Relaxed point defects in TaMo2Se6K (P-62m)

Each is one defect in a periodic cell, named by the atoms that it adds and removes. Nearby atoms may have rearranged, and its site needn't be the most stable one. Unless it was free, the lattice is the bulk crystal's, which may come from another functional.

One Se vacancy (K6Mo12Se35Ta6), relaxed in r2SCAN+rVV10:
59
Lattice="-8.7618 -5.0586 0 8.7618 -5.0586 0 0 0 16.976" pbc="T T T"
Mo -0.053 -6.773 0.022
Ta -3.014 -5.059 0.031
Mo -0.053 -3.344 0.022
Mo 5.763 -6.747 0.053
Ta 2.846 -5.059 0.061
Mo 5.763 -3.37 0.053
Se -1.015 -8.437 1.667
Se 1.848 -6.863 1.681
Se -4.051 -6.728 1.678
Se -0.992 -5.059 1.651
Se 4.834 -5.059 1.704
Se -4.051 -3.389 1.678
Se 1.848 -3.254 1.681
Se -1.015 -1.68 1.667
K -8.344 -5.059 4.082
K -2.872 -5.059 4.246
K 2.875 -5.059 4.24
Se -0.925 -8.407 6.808
Se -3.854 -6.78 6.824
Se 1.988 -6.784 6.827
Se -6.704 -5.059 6.834
Se -0.874 -5.059 6.821
Se 4.961 -5.059 6.816
Se -3.854 -3.337 6.824
Se 1.988 -3.334 6.827
Se -0.925 -1.711 6.808
Mo -2.858 -8.435 8.463
Mo -5.778 -6.746 8.477
Mo 0.057 -6.747 8.467
Ta -8.699 -5.059 8.467
Ta -2.86 -5.059 8.469
Ta 2.98 -5.059 8.47
Mo -5.778 -3.372 8.477
Mo 0.057 -3.37 8.467
Mo -2.858 -1.682 8.463
Se -0.934 -8.398 10.11
Se -3.847 -6.783 10.116
Se 1.985 -6.777 10.118
Se -6.717 -5.059 10.125
Se -0.877 -5.059 10.118
Se 4.967 -5.059 10.116
Se -3.847 -3.334 10.116
Se 1.985 -3.34 10.118
Se -0.934 -1.719 10.11
K -2.937 -5.059 12.739
K 2.926 -5.059 12.735
K 8.718 -5.059 12.713
Se -6.855 -5.059 15.274
Se -1.082 -8.421 15.351
Se -4.018 -6.785 15.369
Se 1.878 -6.787 15.363
Se -1.005 -5.059 15.371
Se 4.821 -5.059 15.4
Se -4.018 -3.332 15.369
Se 1.878 -3.33 15.363
Se -1.082 -1.696 15.351
Ta 8.754 -5.059 16.949
Mo -5.969 -6.662 16.973
Mo -5.969 -3.455 16.973
